Relaxed surfaces of TiMoCo2Ge2 (I-42d)

Miller indices refer to the conventional cell with roughly a = 5.6 Å, c = 11.2 Å. A slab's termination, or an adsorbate's site, needn't be the most stable one. Unless it was free, the lattice is the bulk crystal's, which may come from another functional.

A (112) slab (16 Co, 16 Ge, 8 Mo and 8 Ti atoms), relaxed in r2SCAN+rVV10 with the first 24 atoms held:
48
Lattice="6.8201 0 0 0 7.8703 0 0 0 25.9691" pbc="T T F"
Ge 0.032 0 10.604
Ge 3.442 1.968 10.604
Ge 6.796 3.935 10.564
Ge 3.386 5.903 10.564
Co 1.165 2.008 11.354
Co 4.528 3.976 11.421
Co 1.118 5.862 11.421
Co 4.575 7.83 11.354
Ti 2.279 0 12.191
Ti 5.689 1.968 12.191
Mo 2.279 3.935 12.191
Mo 5.689 5.903 12.191
Ge 4.526 0 13.778
Ge 1.116 1.968 13.778
Ge 4.582 3.935 13.818
Ge 1.172 5.903 13.818
Co 2.258 0.041 14.635
Co 5.668 1.927 14.635
Co 2.305 3.894 14.568
Co 5.715 5.944 14.568
Mo 0.008 0 15.405
Mo 3.419 1.968 15.405
Ti 0.008 3.935 15.405
Ti 3.419 5.903 15.405
Ge 5.66 1.983 7.563
Ge 2.306 3.947 7.572
Ge 5.716 5.891 7.572
Ge 2.25 7.855 7.563
Co 6.81 0.034 8.213
Co 3.4 1.934 8.213
Co 0.022 3.908 8.171
Co 3.432 5.929 8.171
Mo 1.144 1.977 8.939
Mo 4.555 7.861 8.939
Ti 4.547 3.944 8.954
Ti 1.137 5.893 8.954
Ge 2.257 3.935 17.013
Ge 5.667 5.903 17.013
Ge 2.32 0.005 17.057
Ge 5.73 1.963 17.057
Co 3.456 2.017 17.797
Co 0.046 7.821 17.797
Co 6.809 3.979 17.87
Co 3.399 5.859 17.87
Mo 4.553 3.938 18.538
Mo 1.143 5.9 18.538
Ti 1.168 1.97 18.558
Ti 4.578 7.868 18.558

A (110) slab (12 Co, 12 Ge, 6 Mo and 6 Ti atoms), relaxed in r2SCAN+rVV10:
36
Lattice="6.8201 0 0 -2.279 6.4281 0 0 0 24.6194" pbc="T T F"
Ge -0.007 4.817 7.299
Ge 4.631 1.562 7.428
Ti 2.245 3.197 7.423
Co 0.013 2.377 7.522
Co 2.284 5.636 7.455
Mo -2.219 6.401 7.461
Mo -1.143 3.242 9.34
Co -1.205 5.625 9.312
Ti 1.122 6.407 9.316
Ge 1.168 1.604 9.381
Co 3.415 2.457 9.36
Ge 3.363 4.834 9.369
Ti 6.803 0.012 11.343
Ge 4.559 1.597 11.306
Co 0.014 2.451 11.291
Mo 2.261 3.223 11.33
Ge -0.045 4.85 11.322
Co 2.236 5.595 11.372
Co 3.376 2.381 13.247
Mo 3.4 0.009 13.29
Ge 1.095 1.636 13.298
Ti 5.663 3.226 13.277
Ge 3.42 4.811 13.313
Co -1.125 5.665 13.328
Ge 0.029 4.818 15.238
Mo -0.003 0.028 15.28
Ge 4.503 1.62 15.251
Co -0.065 2.411 15.307
Ti 2.261 3.193 15.303
Co 2.275 5.671 15.259
Co -1.126 5.591 17.097
Co 3.424 2.422 17.164
Mo -1.08 3.187 17.159
Ge 3.492 4.776 17.192
Ti 1.105 6.411 17.196
Ge 1.132 1.603 17.32

A (001) slab (8 Co, 8 Ge, 4 Mo and 4 Ti atoms), relaxed in r2SCAN+rVV10:
24
Lattice="5.5652 0 0 0 5.5652 0 0 0 25.8407" pbc="T T F"
Co 1.539 1.285 7.525
Ge 5.528 5.556 8.64
Ge 2.801 2.831 8.708
Ti 5.547 2.807 8.768
Mo 2.835 5.524 8.795
Co 4.191 1.364 10.145
Co 1.367 4.229 10.145
Mo 5.561 0.007 11.525
Ti 2.787 2.796 11.519
Ge 5.564 2.794 11.502
Ge 2.78 0.011 11.564
Co 1.34 1.404 12.923
Co 4.225 4.187 12.917
Ge 0.001 0.012 14.339
Ti 2.778 0.014 14.322
Mo 0.004 2.789 14.316
Ge 2.785 2.794 14.277
Co 4.198 1.446 15.696
Co 1.374 4.147 15.696
Mo 2.731 2.741 17.046
Ti 0.018 0.024 17.073
Ge 2.765 0.049 17.132
Ge 0.037 2.773 17.201
Co 4.026 4.068 18.315

A (101) slab (24 Co, 24 Ge, 12 Mo and 12 Ti atoms), relaxed in r2SCAN+rVV10:
72
Lattice="5.5652 0 0 0 12.4534 0 0 0 29.6357" pbc="T T F"
Co 4.1 10.694 7.509
Ge 2.857 8.717 7.931
Ge 5.555 2.511 7.984
Ti 2.682 2.624 8.115
Ti 0.048 8.762 8.054
Co 1.431 0.628 8.678
Co 4.236 6.859 8.678
Mo 0.068 4.921 9.191
Ge 2.806 5.032 9.161
Ge 0.033 11.236 9.198
Mo 2.779 11.203 9.249
Co 1.42 9.332 9.828
Co 4.177 3.128 9.856
Mo 2.784 7.48 10.437
Ge 2.783 1.275 10.486
Mo 5.558 1.251 10.455
Ge 0.007 7.489 10.473
Co 1.379 5.627 11.017
Co 4.173 11.873 11.048
Ti 2.76 3.742 11.711
Ge 5.551 3.772 11.713
Ge 2.776 9.994 11.729
Ti 5.55 9.971 11.71
Co 1.326 1.879 12.325
Co 4.12 8.098 12.321
Ge 2.779 6.205 12.926
Ti 5.563 6.233 12.946
Ge 5.562 12.432 12.945
Ti 2.774 0.008 12.957
Co 4.169 4.337 13.62
Co 1.385 10.563 13.63
Ge 2.775 2.466 14.184
Mo 5.558 2.498 14.198
Mo 2.779 8.721 14.192
Ge 5.561 8.691 14.178
Co 4.224 0.632 14.824
Co 1.442 6.852 14.811
Mo 2.775 4.986 15.438
Mo 5.561 11.216 15.443
Ge 5.558 5.018 15.452
Ge 2.778 11.246 15.457
Co 1.386 3.147 16.016
Co 4.168 9.374 16.006
Ti 2.78 1.251 16.69
Ge 5.561 1.279 16.709
Ge 2.78 7.506 16.691
Ti 5.557 7.476 16.679
Co 4.109 5.605 17.311
Co 1.337 11.84 17.315
Ge 2.768 3.712 17.922
Ti 5.542 3.742 17.924
Ge 5.558 9.943 17.907
Ti 2.767 9.967 17.926
Co 4.162 1.857 18.619
Co 1.391 8.064 18.587
Ge 0 6.209 19.15
Mo 0.001 0.004 19.199
Mo 2.776 6.233 19.181
Ge 2.789 12.448 19.162
Co 1.394 4.357 19.779
Co 4.203 10.606 19.808
Mo 2.85 2.564 20.444
Ge 2.816 8.702 20.438
Mo 5.562 8.735 20.387
Ge 0.023 2.452 20.475
Co 1.453 0.625 20.957
Co 4.214 6.856 20.958
Ti 5.465 4.86 21.52
Ti 2.83 11.176 21.582
Ge 2.772 4.973 21.651
Ge 0.074 11.221 21.705
Co 1.318 9.244 22.126

A (100) slab (16 Co, 16 Ge, 8 Mo and 8 Ti atoms), relaxed in r2SCAN+rVV10 with the first 20 atoms held:
48
Lattice="5.5652 0 0 0 11.1407 0 0 0 25.7727" pbc="T T F"
Ti 0 0 11.466
Ge 2.783 0.034 11.466
Ge 0 2.751 11.466
Ti 2.783 2.785 11.466
Ge 2.783 5.536 11.466
Mo 0 5.57 11.466
Ge 0 8.39 11.466
Mo 2.783 8.356 11.466
Co 1.391 6.963 12.8
Co 1.391 1.393 12.915
Co 4.232 4.178 12.858
Co 4.116 9.748 12.858
Mo 2.783 0 14.249
Mo 0 2.785 14.249
Ge 2.783 2.82 14.249
Ge 0 5.605 14.249
Ti 2.783 5.57 14.249
Ge 2.783 8.321 14.249
Ti 0 8.356 14.249
Ge 0 11.106 14.249
Co 1.391 1.393 7.592
Ge 2.817 2.848 8.629
Ge 5.558 5.577 8.64
Ge 2.79 8.349 8.64
Ge 5.531 11.077 8.629
Mo 5.499 2.85 8.725
Ti 2.771 5.598 8.709
Ti 0.012 8.328 8.709
Mo 2.849 11.076 8.725
Co 4.174 1.393 10.044
Co 1.366 4.207 10.088
Co 4.174 6.963 10.126
Co 1.416 9.719 10.088
Co 4.174 1.393 15.6
Co 1.357 4.148 15.639
Co 1.425 9.778 15.639
Co 4.174 6.963 15.673
Ti 0.009 0.017 17.02
Ti 2.774 2.769 17.02
Mo 0.009 5.565 16.978
Mo 2.774 8.361 16.978
Ge 2.774 0.035 17.104
Ge 0.009 2.75 17.104
Ge 2.775 5.547 17.063
Ge 0.008 8.379 17.063
Co 4.262 4.301 18.305
Co 1.391 6.963 18.263
Co 4.086 9.625 18.305

A (102) slab (24 Co, 24 Ge, 12 Mo and 12 Ti atoms), relaxed in r2SCAN+rVV10:
72
Lattice="5.5652 0 0 0 15.748 0 0 0 24.624" pbc="T T F"
Ge 2.707 3.981 7.283
Ge 2.72 7.858 7.278
Ge 2.925 0.024 7.437
Ti 0.065 11.784 7.402
Ge 2.939 11.769 7.433
Ti 0.057 15.732 7.41
Co 4.19 2.028 7.452
Mo 0.016 3.968 7.48
Co 4.212 5.925 7.463
Mo 0.021 7.885 7.478
Co 4.195 9.785 7.525
Co 4.175 13.765 7.501
Ge 0.002 1.936 9.338
Ti 2.792 2.002 9.301
Ti 2.78 5.91 9.305
Co 1.341 7.915 9.327
Co 1.421 11.798 9.328
Ge 0.011 13.744 9.348
Mo 2.771 13.778 9.34
Co 1.284 3.952 9.351
Ge 5.538 5.942 9.398
Mo 2.762 9.82 9.355
Ge 5.549 9.879 9.413
Co 1.367 15.712 9.353
Ge 2.767 0.034 11.323
Mo 5.552 0.001 11.319
Co 4.221 1.976 11.321
Ge 2.761 3.922 11.29
Mo 5.545 3.94 11.337
Ge 2.764 7.848 11.305
Co 4.106 9.843 11.347
Ge 2.766 11.834 11.341
Ti 5.549 11.815 11.345
Co 4.165 13.824 11.287
Co 4.159 5.869 11.373
Ti 5.544 7.881 11.354
Co 1.324 0.008 13.277
Ti 2.761 1.97 13.27
Ge 5.547 2.004 13.319
Co 1.376 3.983 13.251
Mo 2.763 5.911 13.287
Ge 5.543 5.93 13.334
Co 1.438 7.876 13.303
Ge 5.55 9.817 13.301
Mo 2.769 9.851 13.305
Co 1.383 11.775 13.337
Ti 2.766 13.784 13.279
Ge 5.549 13.765 13.283
Ge 2.755 3.91 15.226
Ge 2.767 15.721 15.211
Mo 5.545 0.032 15.269
Co 4.123 1.937 15.298
Ti 5.562 3.942 15.319
Co 4.067 5.899 15.273
Ti 0.01 7.85 15.323
Ge 2.785 7.916 15.286
Co 4.149 9.888 15.271
Mo 5.553 11.822 15.284
Ge 2.794 11.855 15.276
Co 4.203 13.802 15.296
Co 1.413 0.067 17.099
Mo 2.804 1.967 17.146
Mo 2.798 5.883 17.144
Co 1.392 11.835 17.123
Co 1.429 3.926 17.161
Co 1.407 7.823 17.172
Ge 0.142 9.828 17.187
Ti 2.84 9.868 17.214
Ge 0.157 13.83 17.191
Ti 2.848 13.816 17.222
Ge 5.502 1.994 17.346
Ge 5.489 5.87 17.341

A (111) slab (24 Co, 24 Ge, 12 Mo and 12 Ti atoms), relaxed in r2SCAN+rVV10 with the first 28 atoms held:
72
Lattice="7.8703 0 0 -3.9352 11.8153 0 0 0 25.843" pbc="T T F"
Ge 0 1.348 11.083
Ge 3.935 1.283 11.06
Ti -1.968 7.223 11.072
Mo 1.968 7.223 11.072
Co 5.862 2.642 11.497
Co 2.008 2.615 11.574
Ti 0 3.942 12
Mo 3.935 3.942 12
Ge -1.968 9.817 11.988
Ge 1.968 9.882 12.011
Co 3.976 11.176 12.425
Co -0.041 11.149 12.502
Mo 1.968 0.66 12.927
Ti 5.903 0.66 12.927
Ge 0 6.535 12.916
Ge 3.935 6.6 12.939
Co -1.927 7.867 13.429
Co 1.927 7.895 13.353
Ge 5.903 3.254 13.843
Ge 1.968 3.319 13.866
Mo 0 9.194 13.855
Ti 3.935 9.194 13.855
Co 3.976 4.613 14.28
Co -0.041 4.586 14.357
Ge 3.935 0.037 14.794
Mo -1.968 5.913 14.782
Ti 1.968 5.913 14.782
Ge 3.935 11.788 14.771
Ge -0.005 2.77 7.537
Ge 3.946 2.83 7.558
Co 1.945 4.012 7.902
Co 5.939 4.04 7.975
Mo -0.006 5.358 8.401
Ti 3.967 5.371 8.355
Ge 1.949 11.225 8.491
Ge -1.956 11.296 8.504
Co 3.965 0.715 8.747
Co -0.036 0.698 8.791
Ti 1.974 2.038 9.175
Mo 5.895 2.012 9.167
Ge -0.013 7.907 9.165
Ge 3.94 7.921 9.287
Co -2.004 9.198 9.65
Co 1.998 9.173 9.711
Ti -0.01 10.457 10.109
Mo 3.937 10.504 10.098
Ge 1.983 4.584 10.16
Ge 5.894 4.639 10.197
Co 0.04 5.907 10.585
Co 3.898 5.901 10.641
Co 1.928 1.299 15.25
Co 5.94 1.272 15.265
Mo -0.033 2.61 15.704
Ti 3.972 2.626 15.721
Ge 1.967 8.543 15.726
Ge -1.964 8.614 15.741
Co 0.044 9.886 16.154
Co 3.899 9.857 16.247
Ge -0.013 5.332 16.646
Ge 3.938 5.254 16.627
Ti -1.956 11.189 16.644
Mo 1.97 11.215 16.603
Co -2.023 6.621 17.049
Co 2.007 6.571 17.152
Ge 1.965 2.104 17.544
Ti -0.002 7.913 17.492
Mo 3.932 7.877 17.482
Ge 5.903 1.906 17.643
Co 0.003 3.365 17.886
Co 3.935 3.337 17.957
Ti 5.905 4.545 18.365
Mo 1.957 4.611 18.386
